Relaxed structures from a DFT study of the Σ41 (540)[001] symmetric tilt grain boundary in CsCl-type RhAl

They can include metastable forms and reference structures, such as a clean host or a free molecule. Learned potentials proposed many of the starting structures, and made any amorphous part.

One form of the boundary (72 Al and 72 Rh atoms), relaxed in r2SCAN:
144
Lattice="2.9785 0 0 0 19.072 0 0 0 34.1332" pbc="T T T"
Rh 1.489 12.478 0.16
Al 0 14.528 0.51
Rh 1.489 16.61 0.61
Al 0 18.678 0.727
Rh 1.489 1.689 0.8
Al 0 3.813 0.944
Rh 1.489 5.921 1.157
Al 0 8.06 1.61
Rh 1.489 10.178 1.822
Al 0 12.245 2.321
Rh 1.489 14.26 2.69
Al 0 16.341 2.822
Al 0 1.487 2.911
Rh 1.489 18.454 2.865
Rh 1.489 3.563 2.962
Al 0 5.772 3.161
Rh 1.489 7.862 3.65
Al 0 9.982 3.839
Rh 1.489 1.357 5.016
Al 0 3.466 5.023
Al 0 13.835 4.989
Rh 1.489 16.152 4.995
Al 0 18.281 5.002
Rh 1.489 5.468 5.053
Rh 1.489 11.623 5.532
Al 0 9.602 6.329
Rh 1.489 7.625 6.608
Al 0 5.584 6.982
Al 0 1.382 7.116
Rh 1.489 3.456 7.1
Rh 1.489 18.356 7.142
Al 0 16.226 7.162
Rh 1.489 14.152 7.299
Al 0 12.065 7.648
Rh 1.489 9.994 8.311
Al 0 7.886 8.592
Rh 1.489 5.752 8.977
Al 0 3.65 9.135
Rh 1.489 1.533 9.232
Al 0 18.515 9.283
Rh 1.489 16.434 9.378
Al 0 14.353 9.501
Rh 1.489 12.327 9.879
Al 0 10.212 10.329
Rh 1.489 8.08 10.685
Al 0 5.984 10.995
Rh 1.489 3.857 11.197
Al 0 1.761 11.327
Rh 1.489 18.739 11.427
Al 0 16.655 11.524
Rh 1.489 14.598 11.727
Al 0 12.513 11.988
Rh 1.489 10.418 12.391
Al 0 8.308 12.73
Rh 1.489 6.182 13.046
Al 0 4.091 13.287
Rh 1.489 1.998 13.429
Al 0 18.98 13.544
Rh 1.489 16.894 13.669
Al 0 14.808 13.836
Rh 1.489 12.731 14.109
Al 0 10.616 14.464
Rh 1.489 8.495 14.799
Al 0 6.399 15.143
Rh 1.489 4.31 15.382
Al 0 2.236 15.558
Rh 1.489 0.148 15.651
Al 0 17.134 15.778
Rh 1.489 15.045 15.941
Al 0 12.929 16.182
Rh 1.489 10.843 16.518
Al 0 8.727 16.852
Rh 1.489 6.594 17.226
Al 0 4.544 17.577
Rh 1.489 2.462 17.677
Al 0 0.393 17.794
Rh 1.489 17.383 17.867
Al 0 15.259 18.011
Rh 1.489 13.151 18.224
Al 0 11.012 18.677
Rh 1.489 8.894 18.889
Al 0 6.827 19.387
Rh 1.489 4.812 19.757
Rh 1.489 0.618 19.931
Al 0 2.731 19.889
Rh 1.489 15.509 20.028
Al 0 17.585 19.978
Al 0 13.3 20.227
Rh 1.489 11.21 20.717
Al 0 9.09 20.905
Al 0 0.791 22.068
Rh 1.489 2.92 22.062
Al 0 5.237 22.055
Rh 1.489 13.604 22.12
Al 0 15.606 22.09
Rh 1.489 17.715 22.082
Rh 1.489 7.449 22.599
Al 0 9.47 23.396
Rh 1.489 11.447 23.675
Al 0 13.488 24.048
Rh 1.489 0.716 24.208
Al 0 2.846 24.228
Rh 1.489 15.616 24.167
Al 0 17.69 24.182
Rh 1.489 4.92 24.365
Al 0 7.007 24.715
Rh 1.489 9.078 25.378
Al 0 11.186 25.658
Rh 1.489 13.32 26.044
Al 0 15.422 26.201
Rh 1.489 17.539 26.298
Al 0 0.557 26.35
Rh 1.489 2.638 26.445
Al 0 4.719 26.567
Rh 1.489 6.745 26.946
Al 0 8.86 27.396
Rh 1.489 10.992 27.752
Al 0 13.088 28.062
Rh 1.489 15.215 28.264
Al 0 17.311 28.394
Rh 1.489 0.333 28.494
Al 0 2.417 28.591
Rh 1.489 4.474 28.793
Al 0 6.559 29.054
Rh 1.489 8.654 29.458
Al 0 10.764 29.796
Rh 1.489 12.89 30.113
Al 0 14.981 30.354
Rh 1.489 17.074 30.495
Al 0 0.092 30.61
Rh 1.489 2.178 30.736
Al 0 4.264 30.903
Rh 1.489 6.341 31.176
Al 0 8.456 31.53
Rh 1.489 10.577 31.866
Al 0 12.673 32.209
Rh 1.489 14.762 32.449
Al 0 16.836 32.624
Rh 1.489 18.924 32.718
Al 0 1.938 32.844
Rh 1.489 4.027 33.007
Al 0 6.143 33.248
Rh 1.489 8.229 33.585
Al 0 10.345 33.918

One form of the boundary (72 Al and 72 Rh atoms), relaxed in r2SCAN:
144
Lattice="2.9785 0 0 0 19.072 0 0 0 34.1616" pbc="T T T"
Al 1.489 16.173 0.228
Rh 0 18.281 0.693
Al 1.489 1.313 1.047
Rh 0 3.445 1.391
Al 1.489 5.535 1.62
Rh 0 7.627 1.762
Al 1.489 9.717 1.85
Rh 0 11.795 1.967
Al 1.489 13.881 2.096
Rh 0 15.949 2.376
Al 1.489 18.064 2.734
Rh 0 1.119 3.117
Al 1.489 3.213 3.473
Rh 0 5.306 3.707
Al 1.489 7.385 3.875
Rh 0 9.473 3.977
Al 1.489 11.564 4.076
Rh 0 13.65 4.234
Al 1.489 15.749 4.451
Rh 0 17.846 4.786
Al 1.489 0.904 5.183
Rh 0 3.014 5.561
Al 1.489 5.072 5.86
Rh 0 7.156 5.996
Al 1.489 9.235 6.106
Rh 0 11.325 6.183
Al 1.489 13.423 6.31
Rh 0 15.52 6.519
Al 1.489 17.665 6.84
Rh 0 0.702 7.238
Al 1.489 2.792 7.743
Rh 0 4.871 7.993
Al 1.489 6.917 8.182
Rh 0 9.014 8.236
Al 1.489 11.098 8.295
Rh 0 13.186 8.379
Al 1.489 15.32 8.538
Rh 0 17.397 8.837
Al 1.489 0.472 9.302
Rh 0 2.577 9.861
Al 1.489 4.573 10.312
Rh 0 6.708 10.358
Al 1.489 8.814 10.387
Rh 0 10.936 10.412
Al 1.489 13.031 10.439
Rh 0 15.128 10.544
Al 1.489 17.228 10.909
Rh 0 0.102 11.216
Al 1.489 2.122 12.322
Al 1.489 6.542 12.531
Rh 0 8.768 12.521
Al 1.489 10.865 12.518
Rh 0 12.971 12.509
Al 1.489 15.025 12.496
Rh 0 4.332 12.552
Rh 0 0.322 13.775
Al 1.489 17.393 13.976
Rh 0 15.236 14.426
Rh 0 10.997 14.62
Al 1.489 13.112 14.573
Rh 0 6.774 14.696
Al 1.489 8.876 14.66
Al 1.489 4.635 14.759
Rh 0 2.668 15.279
Al 1.489 0.569 15.709
Rh 0 17.504 16.113
Al 1.489 15.427 16.438
Rh 0 13.292 16.624
Al 1.489 11.2 16.731
Rh 0 9.117 16.81
Al 1.489 7.023 16.865
Rh 0 4.99 17.067
Al 1.489 2.899 17.309
Rh 0 0.791 17.774
Al 1.489 17.759 18.128
Rh 0 15.627 18.471
Al 1.489 13.537 18.701
Rh 0 11.445 18.843
Al 1.489 9.355 18.93
Rh 0 7.277 19.047
Al 1.489 5.19 19.176
Rh 0 3.123 19.457
Al 1.489 1.008 19.815
Rh 0 17.953 20.198
Al 1.489 15.859 20.554
Rh 0 13.766 20.788
Al 1.489 11.687 20.956
Rh 0 9.599 21.058
Al 1.489 7.508 21.156
Rh 0 5.422 21.315
Al 1.489 3.323 21.532
Rh 0 1.226 21.867
Al 1.489 18.168 22.264
Rh 0 16.058 22.642
Al 1.489 14 22.941
Rh 0 11.916 23.077
Al 1.489 9.837 23.187
Rh 0 7.747 23.264
Al 1.489 5.649 23.39
Rh 0 3.552 23.599
Al 1.489 1.407 23.921
Rh 0 18.37 24.319
Al 1.489 16.28 24.824
Rh 0 14.201 25.074
Rh 0 10.058 25.316
Al 1.489 12.155 25.263
Al 1.489 7.974 25.376
Rh 0 5.886 25.459
Al 1.489 3.752 25.619
Rh 0 1.675 25.918
Al 1.489 18.6 26.383
Rh 0 16.495 26.942
Rh 0 12.364 27.439
Al 1.489 14.499 27.392
Al 1.489 6.041 27.52
Rh 0 8.136 27.493
Al 1.489 10.258 27.468
Rh 0 3.944 27.625
Al 1.489 1.844 27.99
Rh 0 18.97 28.297
Al 1.489 16.95 29.403
Al 1.489 4.047 29.577
Rh 0 6.101 29.59
Al 1.489 8.207 29.599
Rh 0 10.304 29.601
Al 1.489 12.53 29.611
Rh 0 14.74 29.633
Rh 0 18.75 30.856
Al 1.489 1.679 31.056
Rh 0 3.836 31.506
Al 1.489 5.96 31.653
Rh 0 8.075 31.7
Al 1.489 10.196 31.741
Rh 0 12.298 31.777
Al 1.489 14.437 31.84
Rh 0 16.404 32.36
Al 1.489 18.503 32.789
Rh 0 1.568 33.194
Al 1.489 3.645 33.519
Rh 0 5.78 33.705
Al 1.489 7.872 33.811
Rh 0 9.955 33.89
Al 1.489 12.049 33.946
Rh 0 14.082 34.148

One form of the boundary (64 Al and 64 Rh atoms), relaxed in r2SCAN:
128
Lattice="2.9785 0 0 0 19.072 0 0 0 30.4213" pbc="T T T"
Al 0 17.004 0.208
Rh 1.489 0.069 0.594
Al 0 2.204 0.943
Rh 1.489 4.319 1.234
Al 0 6.392 1.464
Rh 1.489 8.468 1.563
Al 0 10.526 1.661
Rh 1.489 12.591 1.773
Al 0 14.671 1.958
Rh 1.489 16.77 2.244
Al 0 18.925 2.626
Rh 1.489 1.979 2.961
Al 0 4.095 3.381
Rh 1.489 6.18 3.58
Al 0 8.208 3.764
Rh 1.489 10.288 3.813
Al 0 12.352 3.904
Rh 1.489 14.432 4.04
Al 0 16.572 4.264
Rh 1.489 18.663 4.614
Al 0 1.749 4.999
Rh 1.489 3.858 5.402
Al 0 5.822 5.903
Rh 1.489 7.948 5.948
Al 0 10.037 5.983
Rh 1.489 12.142 6.034
Al 0 14.252 6.094
Rh 1.489 16.381 6.261
Al 0 18.565 6.757
Rh 1.489 1.515 6.914
Rh 1.489 5.495 8.122
Al 0 7.702 8.133
Rh 1.489 9.911 8.144
Al 0 12 8.147
Rh 1.489 14.098 8.161
Al 0 16.15 8.18
Al 0 3.281 8.366
Rh 1.489 1.21 9.448
Al 0 18.338 9.759
Rh 1.489 16.238 10.131
Al 0 14.146 10.236
Rh 1.489 7.855 10.323
Al 0 9.952 10.292
Rh 1.489 12.062 10.265
Al 0 5.724 10.36
Rh 1.489 3.715 10.797
Al 0 1.606 11.34
Rh 1.489 18.518 11.816
Al 0 16.431 12.123
Rh 1.489 14.297 12.303
Al 0 12.22 12.4
Al 0 8.067 12.511
Rh 1.489 10.151 12.459
Rh 1.489 6.023 12.684
Al 0 3.947 12.91
Rh 1.489 1.851 13.386
Al 0 18.796 13.786
Rh 1.489 16.634 14.128
Al 0 14.528 14.374
Rh 1.489 12.44 14.526
Al 0 10.373 14.622
Rh 1.489 8.311 14.71
Al 0 6.24 14.827
Rh 1.489 4.178 15.083
Al 0 2.068 15.419
Rh 1.489 19.003 15.805
Al 0 16.868 16.154
Rh 1.489 14.753 16.445
Al 0 12.68 16.674
Rh 1.489 10.604 16.774
Al 0 8.546 16.872
Rh 1.489 6.481 16.984
Al 0 4.401 17.169
Rh 1.489 2.302 17.455
Al 0 0.147 17.836
Rh 1.489 17.093 18.172
Al 0 14.977 18.591
Rh 1.489 12.892 18.79
Rh 1.489 8.784 19.024
Al 0 10.863 18.974
Al 0 6.72 19.115
Rh 1.489 4.64 19.251
Al 0 2.5 19.475
Rh 1.489 0.409 19.824
Al 0 17.323 20.21
Rh 1.489 15.214 20.612
Al 0 13.25 21.114
Rh 1.489 6.93 21.245
Al 0 9.035 21.194
Rh 1.489 11.124 21.159
Al 0 4.82 21.305
Rh 1.489 2.691 21.472
Al 0 0.507 21.967
Rh 1.489 17.557 22.125
Al 0 11.37 23.343
Rh 1.489 13.577 23.332
Al 0 2.922 23.391
Rh 1.489 4.974 23.371
Al 0 7.072 23.357
Rh 1.489 9.161 23.354
Al 0 15.791 23.577
Rh 1.489 17.862 24.659
Al 0 0.734 24.969
Rh 1.489 2.834 25.341
Al 0 4.926 25.447
Rh 1.489 7.01 25.476
Al 0 9.12 25.502
Rh 1.489 11.217 25.533
Al 0 13.348 25.571
Rh 1.489 15.357 26.008
Al 0 17.466 26.551
Rh 1.489 0.554 27.027
Al 0 2.641 27.334
Rh 1.489 4.775 27.513
Al 0 6.852 27.611
Rh 1.489 8.921 27.67
Al 0 11.005 27.722
Rh 1.489 13.049 27.895
Al 0 15.125 28.12
Rh 1.489 17.221 28.597
Al 0 0.276 28.997
Rh 1.489 2.438 29.339
Al 0 4.544 29.584
Rh 1.489 6.632 29.737
Al 0 8.699 29.832
Rh 1.489 10.761 29.921
Al 0 12.832 30.037
Rh 1.489 14.894 30.293

One form of the boundary (66 Al and 66 Rh atoms), relaxed in r2SCAN:
132
Lattice="2.9785 0 0 0 19.072 0 0 0 31.4217" pbc="T T T"
Al 1.489 15.32 0.155
Rh 0 17.414 0.466
Al 1.489 0.415 0.759
Rh 0 2.506 0.921
Al 1.489 4.614 1.035
Rh 0 6.738 1.15
Al 1.489 8.841 1.329
Rh 0 10.906 1.627
Al 1.489 12.99 1.939
Rh 0 15.081 2.228
Al 1.489 17.188 2.584
Rh 0 0.217 2.887
Al 1.489 2.29 3.069
Rh 0 4.397 3.108
Al 1.489 6.522 3.183
Rh 0 8.631 3.402
Al 1.489 10.685 3.784
Rh 0 12.716 3.988
Al 1.489 14.841 4.331
Rh 0 16.958 4.663
Al 1.489 0.049 5.158
Rh 0 2.18 5.205
Al 1.489 4.282 5.232
Rh 0 6.397 5.207
Al 1.489 8.438 5.439
Rh 0 10.331 5.924
Al 1.489 12.382 6.15
Rh 0 14.416 6.307
Al 1.489 16.905 6.763
Al 1.489 6.489 7.209
Rh 0 4.442 7.312
Rh 0 0.035 7.376
Al 1.489 2.231 7.391
Al 1.489 9.535 8.285
Rh 0 11.845 8.309
Al 1.489 13.983 8.401
Rh 0 16.012 8.507
Rh 0 7.195 9.047
Al 1.489 4.979 9.399
Rh 0 2.87 9.596
Al 1.489 0.789 9.667
Rh 0 18.007 10.271
Al 1.489 11.732 10.442
Rh 0 13.85 10.517
Al 1.489 15.973 10.469
Rh 0 9.631 10.614
Al 1.489 7.493 11.067
Rh 0 5.352 11.44
Al 1.489 3.238 11.662
Rh 0 1.219 11.993
Al 1.489 18.232 12.241
Rh 0 16.106 12.513
Al 1.489 14.004 12.576
Rh 0 11.892 12.66
Al 1.489 9.813 12.77
Rh 0 7.735 13.154
Al 1.489 5.618 13.482
Rh 0 3.527 13.794
Al 1.489 1.441 14.049
Rh 0 18.431 14.348
Al 1.489 16.344 14.555
Rh 0 14.213 14.677
Al 1.489 12.107 14.752
Rh 0 10.028 14.959
Al 1.489 7.94 15.249
Rh 0 5.855 15.559
Al 1.489 3.752 15.866
Rh 0 1.658 16.177
Al 1.489 18.657 16.469
Rh 0 16.566 16.632
Al 1.489 14.458 16.746
Rh 0 12.334 16.861
Al 1.489 10.231 17.04
Rh 0 8.166 17.338
Al 1.489 6.082 17.65
Rh 0 3.991 17.939
Al 1.489 1.884 18.295
Rh 0 18.855 18.598
Rh 0 14.675 18.819
Al 1.489 16.782 18.78
Al 1.489 12.55 18.894
Rh 0 10.441 19.113
Al 1.489 8.387 19.495
Rh 0 6.356 19.699
Al 1.489 4.23 20.042
Rh 0 2.114 20.374
Rh 0 12.674 20.918
Al 1.489 14.79 20.942
Rh 0 16.891 20.916
Al 1.489 19.023 20.869
Al 1.489 10.634 21.15
Rh 0 8.741 21.635
Al 1.489 6.69 21.86
Rh 0 4.656 22.018
Al 1.489 2.167 22.474
Al 1.489 12.583 22.919
Rh 0 14.63 23.023
Al 1.489 16.841 23.102
Rh 0 19.037 23.087
Rh 0 7.227 24.02
Al 1.489 9.537 23.996
Al 1.489 5.088 24.112
Rh 0 3.06 24.218
Rh 0 11.877 24.758
Al 1.489 14.093 25.11
Rh 0 16.202 25.307
Al 1.489 18.283 25.377
Rh 0 1.065 25.982
Al 1.489 3.099 26.18
Rh 0 5.222 26.228
Al 1.489 7.34 26.153
Rh 0 9.441 26.325
Al 1.489 11.579 26.777
Rh 0 13.72 27.151
Al 1.489 15.834 27.373
Rh 0 17.853 27.704
Al 1.489 0.84 27.952
Rh 0 2.966 28.224
Al 1.489 5.068 28.287
Rh 0 7.18 28.371
Al 1.489 9.259 28.481
Rh 0 11.337 28.864
Al 1.489 13.454 29.193
Rh 0 15.545 29.505
Al 1.489 17.631 29.76
Rh 0 0.641 30.059
Al 1.489 2.728 30.266
Rh 0 4.859 30.387
Al 1.489 6.965 30.463
Rh 0 9.044 30.67
Al 1.489 11.132 30.96
Rh 0 13.217 31.269

The cleaved cell (72 Al and 72 Rh atoms), relaxed in r2SCAN:
144
Lattice="2.9785 0 0 0 19.072 0 0 0 47.1332" pbc="T T F"
Rh 1.489 5.087 6.869
Al 0 3.114 6.961
Rh 1.489 1.073 7.306
Al 0 18.048 7.34
Rh 1.489 15.988 7.73
Al 0 13.881 7.767
Al 0 9.715 8.225
Rh 1.489 11.813 8.178
Rh 1.489 7.666 8.609
Al 0 5.579 8.757
Rh 1.489 3.424 9.133
Al 0 1.332 9.28
Rh 1.489 18.312 9.562
Al 0 16.212 9.697
Rh 1.489 14.123 9.995
Al 0 12.016 10.143
Rh 1.489 9.925 10.456
Al 0 7.83 10.596
Rh 1.489 5.729 10.943
Al 0 3.661 11.158
Rh 1.489 1.572 11.409
Al 0 18.547 11.593
Rh 1.489 16.451 11.831
Al 0 14.345 12.017
Rh 1.489 12.241 12.275
Al 0 10.139 12.489
Rh 1.489 8.043 12.762
Al 0 5.965 13.004
Rh 1.489 3.879 13.288
Al 0 1.801 13.487
Rh 1.489 18.786 13.705
Al 0 16.681 13.887
Rh 1.489 14.576 14.115
Al 0 12.464 14.328
Rh 1.489 10.361 14.599
Al 0 8.269 14.84
Rh 1.489 6.182 15.129
Al 0 4.108 15.393
Rh 1.489 2.031 15.603
Al 0 19.018 15.794
Rh 1.489 16.92 15.972
Al 0 14.807 16.172
Rh 1.489 12.696 16.404
Al 0 10.588 16.682
Rh 1.489 8.485 16.946
Al 0 6.398 17.243
Rh 1.489 4.327 17.513
Al 0 2.266 17.74
Rh 1.489 0.185 17.884
Al 0 17.16 18.055
Rh 1.489 15.047 18.225
Al 0 12.911 18.461
Rh 1.489 10.818 18.749
Al 0 8.72 19.029
Rh 1.489 6.61 19.343
Al 0 4.557 19.719
Rh 1.489 2.49 19.863
Al 0 0.428 20.024
Rh 1.489 17.411 20.115
Al 0 15.268 20.279
Rh 1.489 13.142 20.485
Al 0 10.999 20.923
Rh 1.489 8.888 21.085
Al 0 6.829 21.499
Rh 1.489 4.836 21.886
Al 0 2.775 22.1
Rh 1.489 0.666 22.155
Al 0 17.62 22.218
Rh 1.489 15.532 22.273
Al 0 13.277 22.484
Rh 1.489 11.179 22.971
Al 0 9.024 23.126
Al 0 0.857 24.293
Rh 1.489 3.008 24.283
Al 0 5.307 24.258
Al 0 15.643 24.321
Rh 1.489 17.766 24.312
Rh 1.489 13.634 24.354
Rh 1.489 7.467 24.906
Al 0 9.52 25.603
Rh 1.489 11.485 25.917
Al 0 13.523 26.276
Rh 1.489 0.777 26.433
Rh 1.489 15.66 26.389
Al 0 17.744 26.404
Al 0 2.908 26.46
Rh 1.489 4.971 26.661
Al 0 7.052 26.996
Rh 1.489 9.116 27.611
Al 0 11.218 27.889
Rh 1.489 13.354 28.267
Al 0 15.464 28.415
Rh 1.489 17.587 28.516
Al 0 0.609 28.577
Rh 1.489 2.684 28.695
Al 0 4.758 28.843
Rh 1.489 6.791 29.231
Al 0 8.888 29.635
Rh 1.489 11.006 29.977
Al 0 13.107 30.271
Rh 1.489 15.246 30.467
Al 0 17.359 30.596
Rh 1.489 0.386 30.72
Al 0 2.465 30.848
Rh 1.489 4.515 31.073
Al 0 6.582 31.347
Rh 1.489 8.668 31.709
Al 0 10.772 32.028
Rh 1.489 12.889 32.305
Al 0 15.005 32.527
Rh 1.489 17.118 32.676
Al 0 0.148 32.834
Rh 1.489 2.23 32.992
Al 0 4.298 33.212
Rh 1.489 6.371 33.479
Al 0 8.457 33.799
Rh 1.489 10.552 34.091
Al 0 12.659 34.389
Rh 1.489 14.765 34.579
Al 0 16.886 34.775
Rh 1.489 18.985 34.911
Al 0 1.992 35.121
Rh 1.489 4.07 35.319
Al 0 6.141 35.599
Rh 1.489 8.254 35.881
Al 0 10.349 36.216
Rh 1.489 12.425 36.429
Al 0 14.565 36.699
Rh 1.489 16.67 36.797
Al 0 18.747 37.057
Rh 1.489 1.756 37.168
Al 0 3.82 37.46
Rh 1.489 5.904 37.641
Al 0 7.982 37.961
Rh 1.489 10.195 38.325
Al 0 12.333 38.644
Rh 1.489 14.385 38.659
Al 0 16.446 39.044
Rh 1.489 18.532 39.036
Al 0 1.493 39.421
Rh 1.489 3.563 39.441
Al 0 5.56 39.888
Rh 1.489 7.632 39.939
Al 0 9.537 40.265
